Relaxed surfaces of BiAlB2O6 (R-3)

Miller indices refer to the conventional cell with roughly a = 4.7 Å, c = 15.4 Å. A slab's termination, or an adsorbate's site, needn't be the most stable one. Unless it was free, the lattice is the bulk crystal's, which may come from another functional.

A (11-20) slab (5 Al, 10 B, 5 Bi and 30 O atoms), relaxed in r2SCAN:
50
Lattice="5.8467 0 0 1.9445 7.2951 0 0 0 26.0803" pbc="T T F"
O 5.692 2.429 7.421
O 1.663 0.879 7.675
O 5.379 5.502 7.694
Bi 4.157 3.647 8.129
B 0.745 1.74 8.194
Al 2.981 0.049 8.514
B 6.545 5.517 8.472
O 6.727 6.862 8.807
O 1.406 4.5 9
O 3.491 1.681 9.327
O 0.642 1.958 9.607
O 3.997 6.46 9.788
O 4.907 4.26 10.179
Al 6.782 3.586 10.584
B 3.228 1.815 10.662
B 4.439 5.49 10.653
Bi 5.827 0.098 10.76
O 2.603 2.926 11.148
O 3.7 0.844 11.519
O 7.123 5.106 11.62
O 4.343 5.725 11.991
O 5.957 2.763 12.17
O 1.292 0.787 12.679
Al 2.923 0 13.04
Bi 3.896 3.648 13.04
B 7.061 5.334 12.966
B 0.73 1.961 13.114
O 6.499 6.508 13.401
O 1.835 4.532 13.91
O 3.448 1.571 14.089
O 0.669 2.189 14.461
O 4.092 6.451 14.562
O 5.188 4.369 14.932
Bi 1.964 7.197 15.32
B 3.352 1.805 15.427
B 4.563 5.48 15.418
Al 1.009 3.709 15.496
O 2.885 3.035 15.901
O 3.794 0.835 16.292
O 7.149 5.337 16.473
O 4.301 5.614 16.753
O 6.385 2.795 17.08
O 1.065 0.434 17.274
B 1.246 1.778 17.608
Al 4.81 7.246 17.567
B 7.046 5.555 17.887
Bi 3.635 3.649 17.951
O 2.412 1.793 18.386
O 6.128 6.416 18.406
O 2.099 4.867 18.66

A (2-1-16) slab (6 Al, 12 B, 6 Bi and 36 O atoms), relaxed in r2SCAN:
60
Lattice="7.5498 0 0 -3.022 7.7015 0 0 0 26.7279" pbc="T T F"
O 2.557 7.015 8.465
B 2.136 5.708 8.735
O 0.735 5.821 8.882
O 4.804 1.634 8.957
O 2.975 4.716 8.998
Al 4.013 0.038 9.222
Bi -0.056 0.207 9.178
O 2.375 0.787 9.215
O 0.865 2.582 9.29
B 2.085 2.081 9.66
B 5.48 2.215 9.941
O 5.401 3.548 10.253
O 2.825 2.703 10.646
Bi 0.127 4.286 10.581
Al 3.735 4.392 10.629
O 4.744 6.159 10.601
O 6.427 1.402 10.656
O 1.106 7.475 11.025
O 2.167 5.354 11.385
B 2.055 6.695 11.647
B -2.037 6.617 11.683
O 0.896 0.273 11.953
O -1.2 5.796 12.345
O 0.313 2.802 12.484
O 4.096 4.134 12.516
Al 6.85 1.191 12.556
Bi 2.998 1.323 12.561
O 2.879 7.251 12.594
O 5.264 2.118 12.872
B 5.087 3.437 13.172
B 0.957 3.378 13.556
O 0.78 4.698 13.856
O 0.143 7.266 14.134
O 1.948 2.682 14.212
O 5.731 4.013 14.243
Bi 3.046 5.493 14.167
Al -0.806 5.625 14.171
O -0.306 1.019 14.383
O -2.402 6.542 14.775
B 0.531 0.198 15.045
B 3.989 0.12 15.081
O 3.877 1.461 15.343
O 1.916 7.041 15.703
O 1.299 0.657 16.127
Al 2.309 2.423 16.098
Bi 5.917 2.529 16.147
O 3.219 4.112 16.081
O -0.383 5.413 16.072
O 0.643 3.268 16.475
B 0.564 4.6 16.787
B 3.959 4.734 17.068
O 5.179 4.233 17.438
O 3.669 6.028 17.513
Bi -1.45 6.608 17.55
Al 2.031 6.777 17.506
O 3.069 2.1 17.73
O 5.309 0.994 17.846
O 1.24 5.182 17.771
B 3.908 1.107 17.993
O 0.465 7.502 18.263

A (01-12) slab (6 Al, 12 B, 6 Bi and 36 O atoms), relaxed in r2SCAN:
60
Lattice="7.5498 0 0 1.5059 7.3981 0 0 0 27.5138" pbc="T T F"
O 0.322 0.409 8.406
O 5.552 3.584 8.516
B 8.314 7.027 8.695
B 4.202 3.469 8.828
O 5.533 0.099 8.944
O 8.431 5.635 8.897
O 3.702 2.175 9.011
O 3.445 4.576 9.078
Bi 6.387 5.115 9.754
Bi 1.563 1.33 9.908
Al 4.92 1.303 10.128
Al 2.175 5.037 10.178
O 8.256 3.984 10.719
O 3.452 0.39 10.815
O 2.149 6.725 10.932
O 4.984 2.89 11.124
O 6.277 0.705 11.395
O 3.148 4.376 11.725
B 8.597 7.046 11.727
B 3.952 3.267 11.931
B 8.085 3.388 11.988
B 4.933 7.075 12.025
O 5.808 6.06 12.145
O 1.19 2.207 12.213
O 7.193 3.889 12.868
O 8.398 6.304 12.857
O 2.512 0.014 12.991
O 3.761 2.512 13.077
Bi 5.994 1.845 13.592
Al 6.799 5.578 13.635
Al 2.17 1.747 13.802
Bi 2.975 5.48 13.845
O 5.207 4.813 14.36
O 6.457 7.311 14.446
O 0.571 1.021 14.58
O 1.776 3.436 14.569
O 7.778 5.118 15.224
O 3.161 1.265 15.292
B 4.036 0.25 15.412
B 0.884 3.937 15.449
B 5.017 4.057 15.506
B 0.371 0.279 15.71
O 5.821 2.949 15.712
O 2.691 6.62 16.042
O 3.984 4.435 16.313
O 6.82 0.6 16.505
O 5.516 6.935 16.622
O 0.713 3.341 16.718
Al 6.794 2.288 17.259
Al 4.048 6.022 17.309
Bi 7.406 5.995 17.529
Bi 2.582 2.21 17.684
O 5.524 2.749 18.359
O 5.266 5.15 18.426
O 0.538 1.69 18.54
O 3.436 7.225 18.493
B 4.767 3.856 18.609
B 0.655 0.298 18.742
O 3.416 3.74 18.921
O 8.646 6.916 19.031

A (3-2-18) slab (9 Al, 18 B, 9 Bi and 54 O atoms), relaxed in r2SCAN:
90
Lattice="7.5498 0 0 1.5059 11.0985 0 0 0 26.3473" pbc="T T F"
B 2.026 1.668 7.799
O 0.672 1.919 7.824
O 2.706 2.869 7.846
O 2.599 0.452 8.003
Al 1.015 3.617 8.52
O 1.867 5.195 8.512
O 6.953 4.412 8.638
O 6.468 10.129 8.584
Bi 4.619 3.597 8.731
B 7.196 9.123 8.741
O 8.091 8.241 8.857
O 5.425 6.167 9.01
Bi 2.253 10.616 9.215
B 6.639 5.608 9.287
O 4.026 9.507 9.48
Al 5.153 11.027 9.538
B 2.522 5.557 9.605
O 4.724 1.507 9.687
O 3.405 4.631 10.218
O 2.455 6.807 10.184
O 1.091 3.027 10.262
O 7.42 6.038 10.346
O 2.037 0.808 10.433
Bi 4.554 7.62 10.612
Al 8.37 7.606 10.703
B 5.564 1.846 10.779
B 1.977 2.138 10.798
O 1.741 9.272 11.008
O 5.416 3.224 11.095
O 6.798 8.554 11.14
O 6.47 1.044 11.338
O 5.647 10.6 11.321
O 2.852 2.521 11.764
B 6.615 9.749 11.792
Al 3.768 4.135 12.015
Bi 7.508 4.182 11.983
B 2.472 9.588 12.137
O 4.82 5.666 12.22
O 1.041 7.063 12.497
O 2.146 4.968 12.559
O 3.397 8.699 12.597
O 2.34 10.805 12.742
B 2.022 6.253 13.036
O 7.27 10.043 12.976
Bi 3.022 0.618 13.174
Al 6.797 0.618 13.174
B 5.528 6.081 13.311
O 7.83 2.291 13.372
O 5.21 1.529 13.605
O 4.152 3.635 13.75
O 5.404 7.366 13.789
O 6.509 5.271 13.85
O 2.73 6.668 14.128
B 5.078 2.747 14.211
Al 3.782 8.199 14.332
Bi 7.592 8.153 14.364
B 0.935 2.585 14.555
O 4.698 9.814 14.583
O 7.124 0.192 15.009
O 1.903 1.734 15.026
O 0.751 3.78 15.207
O 5.809 3.062 15.34
O 2.134 9.11 15.252
B 5.573 10.196 15.549
Al 6.73 4.728 15.644
B 1.986 10.488 15.568
Bi 2.996 4.714 15.735
O 4.007 0.428 15.915
O 7.68 6.296 16.001
O 4.145 7.703 16.129
O 6.459 9.307 16.085
O 5.095 5.527 16.163
B 5.028 6.777 16.742
O 2.826 10.827 16.66
Al 2.397 1.308 16.809
O 3.524 2.827 16.867
Bi 5.296 1.718 17.132
B 8.461 6.726 17.061
O 2.125 6.167 17.338
O 7.008 4.093 17.491
B 7.903 3.211 17.607
Bi 2.931 8.737 17.616
O 8.146 7.923 17.709
O 1.082 2.205 17.763
O 5.683 7.14 17.835
Al 6.535 8.717 17.828
O 3.445 0.783 18.345
O 4.844 9.465 18.502
O 6.878 10.415 18.523
B 5.524 10.666 18.549
